Relaxed surfaces of SnCd14Te16 (P-42m)

Miller indices refer to the conventional cell with roughly a = 6.5 Å, c = 25.6 Å. A slab's termination, or an adsorbate's site, needn't be the most stable one. Unless it was free, the lattice is the bulk crystal's, which may come from another functional.

A (110) slab (42 Cd, 3 Sn and 48 Te atoms), relaxed in r2SCAN+rVV10 with the first 31 atoms held:
93
Lattice="9.194 0 0 0 25.5668 0 0 0 26.0114" pbc="T T F"
Te 4.597 1.323 11.787
Cd 2.298 2.973 11.926
Cd 6.895 2.973 11.926
Te 0 7.879 11.915
Te 4.597 7.879 11.937
Cd 2.298 9.514 11.926
Cd 6.895 9.514 11.926
Te 0 14.418 11.927
Te 4.597 14.418 11.925
Cd 2.298 16.053 11.926
Cd 6.895 16.053 11.926
Te 0 20.956 11.943
Te 4.597 20.956 11.909
Cd 2.298 22.594 11.926
Cd 6.895 22.594 11.926
Te 0 1.323 12.065
Sn 4.597 0 14.224
Te 2.282 4.61 14.224
Te 6.912 4.61 14.224
Cd 4.597 6.222 14.224
Cd 0 6.266 14.224
Te 2.298 11.149 14.224
Te 6.896 11.149 14.224
Cd 0 12.783 14.224
Cd 4.597 12.783 14.224
Te 2.309 17.688 14.224
Te 6.885 17.688 14.224
Cd 0 19.301 14.224
Cd 4.597 19.345 14.224
Te 2.16 24.244 14.224
Te 7.034 24.244 14.224
Te 4.597 1.406 6.552
Te 0 7.736 7.117
Te 4.597 7.736 7.117
Te 0 14.28 7.106
Te 4.597 14.287 7.109
Te 0 20.751 7.076
Te 4.597 20.839 7.134
Te 0 1.376 7.274
Cd 2.56 2.597 7.802
Cd 6.634 2.597 7.802
Cd 2.301 9.044 7.924
Cd 6.893 9.044 7.924
Cd 2.296 15.591 7.917
Cd 6.898 15.591 7.917
Cd 2.248 22.093 7.928
Cd 6.946 22.093 7.928
Cd 0 6.299 9.523
Cd 4.597 6.329 9.544
Cd 0 12.865 9.527
Cd 4.597 12.867 9.526
Cd 0 19.406 9.542
Cd 4.597 19.39 9.521
Te 2.473 24.271 9.628
Te 6.721 24.271 9.628
Sn 0 25.546 9.64
Te 2.313 4.647 9.663
Te 6.881 4.647 9.663
Te 2.299 11.202 9.666
Te 6.895 11.202 9.666
Te 2.295 17.737 9.669
Te 6.899 17.737 9.669
Te 0 1.447 16.172
Te 0 7.924 16.501
Te 4.597 7.915 16.486
Te 0 14.474 16.482
Te 4.597 14.476 16.485
Te 0 21.027 16.455
Te 4.597 20.988 16.544
Cd 2.372 3.023 16.593
Cd 6.822 3.023 16.593
Cd 2.302 9.589 16.619
Cd 6.892 9.589 16.619
Cd 2.297 16.138 16.623
Cd 6.897 16.138 16.623
Cd 2.336 22.674 16.577
Cd 6.858 22.674 16.577
Te 4.597 1.28 16.668
Cd 0 5.73 18.2
Cd 4.597 5.759 18.228
Cd 0 12.32 18.226
Cd 4.597 12.323 18.229
Cd 0 18.896 18.22
Sn 0 25.169 18.169
Cd 4.597 18.819 18.279
Te 2.302 4.431 19.019
Te 6.892 4.431 19.019
Te 2.299 11.013 19.035
Te 6.895 11.013 19.035
Te 2.273 17.547 19.048
Te 6.921 17.547 19.048
Te 2.325 24.17 18.973
Te 6.869 24.17 18.973

A (110) slab (42 Cd, 3 Sn and 48 Te atoms), relaxed in r2SCAN+rVV10 with the first 47 atoms held:
93
Lattice="9.194 0 0 0 25.5668 0 0 0 28.0488" pbc="T T F"
Te 4.597 1.323 11.665
Cd 2.298 2.973 11.804
Cd 6.895 2.973 11.804
Te 0 7.879 11.793
Te 4.597 7.879 11.815
Cd 2.298 9.514 11.804
Cd 6.895 9.514 11.804
Te 0 14.418 11.805
Te 4.597 14.418 11.803
Cd 2.298 16.053 11.804
Cd 6.895 16.053 11.804
Te 0 20.956 11.821
Te 4.597 20.956 11.787
Cd 2.298 22.594 11.804
Cd 6.895 22.594 11.804
Te 0 1.323 11.943
Sn 4.597 0 14.102
Te 2.282 4.61 14.102
Te 6.912 4.61 14.102
Cd 4.597 6.222 14.102
Cd 0 6.266 14.102
Te 2.298 11.149 14.102
Te 6.896 11.149 14.102
Cd 0 12.783 14.102
Cd 4.597 12.783 14.102
Te 2.309 17.688 14.102
Te 6.885 17.688 14.102
Cd 0 19.301 14.102
Cd 4.597 19.345 14.102
Te 2.16 24.244 14.102
Te 7.034 24.244 14.102
Te 0 1.323 16.262
Cd 2.298 2.973 16.401
Cd 6.895 2.973 16.401
Te 0 7.879 16.412
Te 4.597 7.879 16.39
Cd 2.298 9.514 16.401
Cd 6.895 9.514 16.401
Te 0 14.418 16.4
Te 4.597 14.418 16.402
Cd 2.298 16.053 16.401
Cd 6.895 16.053 16.401
Te 0 20.956 16.384
Te 4.597 20.956 16.418
Cd 2.298 22.594 16.401
Cd 6.895 22.594 16.401
Te 4.597 1.323 16.54
Te 4.597 1.063 6.481
Te 0 7.721 7.009
Te 4.597 7.704 7.024
Te 0 14.284 6.985
Te 4.597 14.291 6.987
Te 0 20.847 6.992
Te 4.597 20.923 7.047
Cd 2.305 9.038 7.82
Cd 6.889 9.038 7.82
Cd 2.296 15.604 7.799
Cd 6.898 15.604 7.799
Cd 2.257 22.203 7.863
Cd 6.937 22.203 7.863
Cd 2.81 2.197 8.11
Cd 6.384 2.197 8.11
Sn 0 0.428 9.25
Cd 0 6.292 9.406
Cd 4.597 6.272 9.437
Cd 0 12.876 9.402
Cd 4.597 12.877 9.401
Cd 0 19.429 9.402
Cd 4.597 19.412 9.384
Te 2.296 4.541 9.462
Te 6.898 4.541 9.462
Te 2.299 11.202 9.543
Te 6.895 11.202 9.543
Te 2.295 17.746 9.548
Te 6.899 17.746 9.548
Te 2.373 24.376 9.561
Te 6.821 24.376 9.561
Sn 0 24.562 17.681
Cd 0 5.66 18.099
Cd 4.597 5.691 18.104
Cd 0 12.225 18.104
Cd 4.597 12.225 18.104
Cd 0 18.749 18.086
Cd 4.597 18.758 18.112
Te 2.307 4.366 18.868
Te 6.887 4.366 18.868
Te 2.299 10.907 18.862
Te 6.895 10.907 18.862
Te 2.296 17.441 18.866
Te 6.898 17.441 18.866
Te 2.389 23.764 19.116
Te 6.804 23.764 19.116
Te 4.597 25.213 19.952

A (104) slab (42 Cd, 3 Sn and 48 Te atoms), relaxed in r2SCAN+rVV10 with the first 31 atoms held:
93
Lattice="6.5011 0 0 0 36.4677 0 0 0 26.1983" pbc="T T F"
Te 4.778 29.353 11.748
Te 4.883 2.041 11.939
Cd 0 31.599 11.854
Te 4.864 33.897 11.89
Cd 0 36.194 11.891
Cd 0 4.352 11.96
Te 4.875 6.657 11.987
Cd 0 8.962 12.013
Te 4.875 11.268 12.039
Sn 0 27.196 12.013
Cd 0 13.573 12.066
Te 4.883 15.883 12.087
Cd 0 18.198 12.134
Te 4.864 20.495 12.135
Cd 0 22.794 12.172
Te 4.778 25.04 12.278
Cd 3.251 29.281 14.133
Cd 3.251 2.034 14.239
Te 1.724 26.894 14.164
Te 1.637 31.596 14.153
Cd 3.251 33.907 14.202
Te 1.618 36.202 14.207
Te 1.626 4.34 14.265
Cd 3.251 6.644 14.292
Te 1.626 8.949 14.319
Cd 3.251 11.255 14.345
Te 1.618 13.554 14.376
Cd 3.251 15.85 14.382
Te 1.637 18.161 14.431
Te 1.724 22.862 14.419
Cd 3.251 20.476 14.45
Te 4.739 2.107 7.103
Te 4.741 6.712 7.153
Te 4.742 11.317 7.205
Te 4.811 33.947 7.198
Te 4.731 15.917 7.251
Te 4.731 20.521 7.31
Te 4.651 25.09 7.337
Te 4.679 29.691 7.431
Sn 0.024 31.687 7.486
Cd 6.046 4.413 7.937
Cd 6.072 36.324 7.937
Cd 6.046 9.014 7.99
Cd 6.045 13.617 8.041
Cd 6.038 18.208 8.086
Cd 6.017 22.819 8.156
Cd 5.982 27.344 8.17
Cd 3.351 2.089 9.546
Cd 3.341 6.692 9.584
Cd 3.341 11.3 9.636
Cd 3.246 33.807 9.571
Te 1.728 36.215 9.647
Te 1.683 4.374 9.694
Te 1.683 8.985 9.748
Cd 3.345 15.902 9.692
Cd 3.32 20.49 9.735
Te 1.79 31.423 9.665
Te 1.682 13.594 9.799
Te 1.668 18.19 9.848
Cd 3.322 25.108 9.819
Te 1.706 27.482 9.838
Te 1.669 22.799 9.895
Te 4.855 24.737 16.15
Te 4.945 29.261 16.385
Te 4.943 33.891 16.448
Te 4.937 2.036 16.496
Cd 0.093 26.923 16.547
Te 4.938 6.647 16.551
Te 4.946 11.26 16.599
Te 5 15.89 16.617
Sn 6.471 22.474 16.595
Cd 0.078 31.565 16.557
Cd 0.088 36.199 16.623
Cd 0.088 4.344 16.674
Cd 0.091 8.957 16.727
Cd 0.087 13.582 16.787
Cd 0.093 18.279 16.844
Te 4.639 20.358 16.938
Cd 2.837 24.734 18.037
Cd 2.809 29.324 18.141
Cd 2.798 33.909 18.201
Cd 2.799 2.044 18.257
Cd 2.799 6.653 18.312
Cd 2.778 15.881 18.345
Cd 2.81 11.266 18.359
Te 2.112 18.493 18.741
Te 1.442 22.514 18.881
Te 1.539 27.019 18.934
Te 1.49 31.605 18.975
Te 1.5 36.199 19.04
Te 1.499 4.334 19.094
Te 1.506 8.947 19.146
Te 1.53 13.567 19.191

A (103) slab (56 Cd, 4 Sn and 64 Te atoms), relaxed in r2SCAN+rVV10 with the first 46 atoms held:
124
Lattice="13.0022 0 0 0 32.1566 0 0 0 24.7177" pbc="T T F"
Te 4.864 17.655 10.544
Te 11.365 17.655 10.544
Cd 3.251 31.224 10.689
Cd 9.752 31.224 10.689
Cd 0 15.381 10.869
Cd 6.501 15.381 10.869
Te 1.637 28.929 10.968
Te 8.138 28.929 10.968
Te 4.883 13.082 11.15
Te 11.385 13.082 11.15
Cd 3.251 26.635 11.277
Cd 9.752 26.635 11.277
Cd 0 10.792 11.457
Cd 6.501 10.792 11.457
Te 1.724 24.277 11.646
Te 8.225 24.277 11.646
Te 4.875 8.507 11.757
Te 11.376 8.507 11.757
Cd 0 6.221 12.058
Cd 6.501 6.221 12.058
Te 4.875 3.935 12.359
Te 11.376 3.935 12.359
Te 1.724 20.321 12.47
Te 8.225 20.321 12.47
Cd 0 1.649 12.659
Cd 6.501 1.649 12.659
Cd 3.251 17.964 12.839
Cd 9.752 17.964 12.839
Te 4.883 31.516 12.966
Te 11.385 31.516 12.966
Te 1.637 15.669 13.148
Te 8.138 15.669 13.148
Cd 0 29.217 13.247
Cd 6.501 29.217 13.247
Cd 3.251 13.374 13.426
Cd 9.752 13.374 13.426
Te 4.864 26.943 13.571
Te 11.365 26.943 13.571
Te 1.618 11.102 13.746
Te 8.119 11.102 13.746
Cd 0 24.663 13.861
Cd 6.501 24.663 13.861
Cd 3.251 8.821 14.041
Cd 9.752 8.821 14.041
Te 4.778 22.425 14.074
Te 11.279 22.425 14.074
Te 4.938 8.143 6.947
Te 1.496 24.112 7.175
Te 7.995 24.104 7.172
Te 11.135 3.179 7.609
Te 4.645 3.333 7.586
Te 1.477 19.589 7.736
Te 7.972 19.576 7.74
Cd 5.79 5.841 7.98
Te 11.075 30.823 8.197
Te 4.592 30.908 8.217
Cd 2.83 21.945 8.262
Cd 9.322 21.935 8.264
Te 7.847 15.03 8.408
Te 1.34 15.051 8.404
Cd 0.035 4.722 8.591
Cd 12.446 0.961 8.731
Cd 5.905 1.136 8.661
Cd 2.7 17.396 8.84
Cd 9.199 17.382 8.842
Te 11.195 26.319 8.845
Te 4.707 26.355 8.848
Te 1.387 10.499 9.034
Te 7.817 10.537 8.954
Cd 3.56 8.763 9.18
Cd 12.484 28.725 9.272
Cd 5.992 28.781 9.253
Cd 2.668 12.89 9.45
Sn 0.02 24.275 9.428
Sn 6.523 24.296 9.427
Cd 9.182 12.877 9.475
Te 8.084 5.914 9.719
Te 1.823 6.175 9.885
Cd 3.304 3.734 9.998
Cd 9.2 8.467 10.022
Cd 9.727 3.646 10.067
Cd 0.088 19.934 10.147
Cd 6.583 19.939 10.15
Te 4.843 22.185 10.154
Te 11.339 22.169 10.155
Te 8.094 1.347 10.356
Te 1.629 1.409 10.374
Te 8.135 6.47 14.335
Te 1.595 6.536 14.356
Cd 9.806 4.146 14.722
Cd 3.227 4.239 14.652
Sn 6.496 20.302 14.68
Sn 12.995 20.299 14.678
Cd 2.698 31.571 14.69
Te 8.325 1.706 14.83
Cd 5.985 15.834 14.852
Cd 12.485 15.808 14.857
Te 1.586 1.969 14.992
Te 4.688 18.245 15.267
Te 11.197 18.23 15.265
Cd 2.676 27.175 15.254
Cd 9.163 27.164 15.281
Cd 12.44 11.32 15.441
Cd 5.932 11.374 15.422
Cd 10.059 31.272 15.542
Te 7.875 29.554 15.672
Te 1.301 29.512 15.754
Te 4.591 13.723 15.908
Te 11.1 13.685 15.906
Cd 9.243 22.639 15.943
Cd 2.738 22.656 15.939
Cd 5.953 6.928 15.98
Cd 6.538 3.161 16.125
Cd 12.407 6.752 16.053
Te 1.371 25.017 16.317
Te 7.869 24.993 16.32
Te 11.108 9.14 16.494
Te 4.591 9.223 16.513
Cd 12.295 2.041 16.733
Te 1.459 20.432 16.946
Te 7.967 20.413 16.945
Te 11.153 4.551 17.128
Te 4.639 4.709 17.105
Te 11.424 31.907 17.777

A (111) slab (42 Cd, 3 Sn and 48 Te atoms), relaxed in r2SCAN+rVV10 with the first 35 atoms held:
93
Lattice="9.194 0 0 4.597 25.9768 0 0 0 27.7164" pbc="T T F"
Cd 6.895 21.017 11.478
Cd 11.492 21.017 11.478
Te 2.299 9.346 11.714
Te 6.895 9.346 11.714
Cd 4.597 10.955 12.004
Cd 9.194 10.955 12.004
Te 9.194 25.27 12.101
Te 4.597 25.22 12.375
Cd 2.298 0.893 12.53
Cd 6.895 0.893 12.53
Te 6.906 15.782 12.872
Te 11.482 15.782 12.872
Cd 4.597 17.369 13.157
Cd 9.194 17.413 13.165
Te 4.597 5.719 13.409
Te 9.194 5.722 13.387
Cd 2.298 7.33 13.687
Cd 6.895 7.33 13.687
Te 6.757 22.234 14.032
Te 11.631 22.234 14.032
Sn 9.194 23.536 14.266
Te 4.597 12.157 14.554
Te 9.194 12.157 14.556
Cd 6.895 13.766 14.845
Cd 11.492 13.766 14.845
Te 2.282 2.097 15.082
Te 6.912 2.097 15.082
Cd 4.597 3.683 15.367
Cd 9.194 3.726 15.375
Te 4.597 18.595 15.696
Te 9.194 18.589 15.729
Cd 6.895 20.203 16.002
Cd 11.492 20.203 16.002
Te 2.298 8.532 16.239
Te 6.896 8.532 16.239
Te 2.298 10.023 7.031
Te 6.895 10.023 7.031
Te 9.194 0.077 7.715
Cd 4.597 11.15 8.032
Cd 9.194 11.151 8.03
Te 9.194 25.421 8.042
Te 6.889 16.452 8.076
Te 11.499 16.452 8.076
Te 4.597 6.486 8.64
Te 9.194 6.482 8.635
Cd 2.457 1.001 8.768
Cd 6.737 1.001 8.768
Cd 2.298 8.068 9.099
Cd 6.896 8.068 9.099
Cd 4.597 17.603 9.096
Cd 9.194 17.585 9.083
Te 6.904 22.806 9.296
Te 11.484 22.806 9.296
Sn 4.597 24.171 9.78
Te 4.597 13.017 10.098
Te 9.194 13.016 10.096
Cd 6.896 14.666 10.24
Cd 11.492 14.666 10.24
Te 2.315 3.002 10.661
Te 6.879 3.002 10.661
Cd 4.597 4.715 10.713
Cd 9.194 4.681 10.683
Te 4.597 19.392 11.216
Te 9.194 19.4 11.178
Te 4.597 24.322 16.458
Cd 4.597 10.232 16.638
Cd 9.194 10.234 16.643
Te 9.194 24.41 16.873
Cd 6.826 25.956 16.985
Cd 11.562 25.956 16.985
Te 6.892 15.017 17.366
Te 11.496 15.017 17.366
Cd 2.311 6.188 17.577
Cd 6.883 6.188 17.577
Cd 9.194 16.637 17.802
Cd 4.597 16.653 17.787
Te 4.597 4.723 18.1
Te 9.194 4.76 18.106
Te 7.084 21.469 18.538
Te 11.304 21.469 18.538
Cd 2.302 12.609 18.714
Cd 6.892 12.609 18.714
Sn 4.597 22.891 18.928
Cd 4.597 2.117 19.185
Cd 9.194 2.166 19.187
Te 4.597 11.15 19.28
Te 9.194 11.158 19.281
Te 2.283 0.778 19.737
Te 6.911 0.778 19.737
Cd 6.862 19.017 19.775
Cd 11.526 19.017 19.775
Te 4.597 17.561 20.43
Te 9.194 17.612 20.406

A (111) slab (42 Cd, 3 Sn and 48 Te atoms), relaxed in r2SCAN+rVV10 with the first 35 atoms held:
93
Lattice="9.194 0 0 4.597 25.9768 0 0 0 27.7164" pbc="T T F"
Cd 6.895 21.017 11.478
Cd 11.492 21.017 11.478
Te 2.299 9.346 11.714
Te 6.895 9.346 11.714
Cd 4.597 10.955 12.004
Cd 9.194 10.955 12.004
Te 9.194 25.27 12.101
Te 4.597 25.22 12.375
Cd 2.298 0.893 12.53
Cd 6.895 0.893 12.53
Te 6.906 15.782 12.872
Te 11.482 15.782 12.872
Cd 4.597 17.369 13.157
Cd 9.194 17.413 13.165
Te 4.597 5.719 13.409
Te 9.194 5.722 13.387
Cd 2.298 7.33 13.687
Cd 6.895 7.33 13.687
Te 6.757 22.234 14.032
Te 11.631 22.234 14.032
Sn 9.194 23.536 14.266
Te 4.597 12.157 14.554
Te 9.194 12.157 14.556
Cd 6.895 13.766 14.845
Cd 11.492 13.766 14.845
Te 2.282 2.097 15.082
Te 6.912 2.097 15.082
Cd 4.597 3.683 15.367
Cd 9.194 3.726 15.375
Te 4.597 18.595 15.696
Te 9.194 18.589 15.729
Cd 6.895 20.203 16.002
Cd 11.492 20.203 16.002
Te 2.298 8.532 16.239
Te 6.896 8.532 16.239
Te 2.299 10.029 7.032
Te 6.895 10.029 7.032
Te 9.194 0.07 7.727
Te 9.194 25.549 7.887
Cd 4.597 11.152 8.032
Cd 9.194 11.151 8.028
Te 6.889 16.461 8.078
Te 11.498 16.461 8.078
Te 4.597 6.489 8.64
Te 9.194 6.485 8.637
Cd 2.458 1.041 8.733
Cd 6.736 1.041 8.733
Cd 2.298 8.065 9.095
Cd 6.896 8.065 9.095
Cd 4.597 17.609 9.096
Cd 9.194 17.59 9.086
Te 6.926 22.809 9.312
Te 11.462 22.809 9.312
Sn 4.597 24.155 9.78
Te 4.597 13.021 10.1
Te 9.194 13.019 10.096
Cd 6.896 14.665 10.236
Cd 11.492 14.665 10.236
Te 2.314 3.005 10.665
Te 6.88 3.005 10.665
Cd 4.597 4.713 10.71
Cd 9.194 4.679 10.682
Te 4.597 19.393 11.221
Te 9.194 19.4 11.186
Te 4.597 24.323 16.465
Cd 4.597 10.229 16.637
Cd 9.194 10.231 16.642
Te 9.194 24.411 16.872
Cd 6.826 25.959 16.985
Cd 11.562 25.959 16.985
Te 6.892 15.017 17.367
Te 11.496 15.017 17.367
Cd 2.312 6.187 17.575
Cd 6.882 6.187 17.575
Cd 9.194 16.632 17.803
Cd 4.597 16.65 17.786
Te 4.597 4.725 18.104
Te 9.194 4.764 18.108
Te 7.064 21.457 18.546
Te 11.324 21.457 18.546
Cd 2.302 12.607 18.713
Cd 6.892 12.607 18.713
Sn 4.597 22.896 18.933
Cd 4.597 2.117 19.187
Cd 9.194 2.171 19.187
Te 4.597 11.152 19.279
Te 9.194 11.16 19.281
Te 2.281 0.781 19.738
Te 6.913 0.781 19.738
Cd 6.856 19.004 19.783
Cd 11.532 19.004 19.783
Te 4.597 17.543 20.437
Te 9.194 17.609 20.408
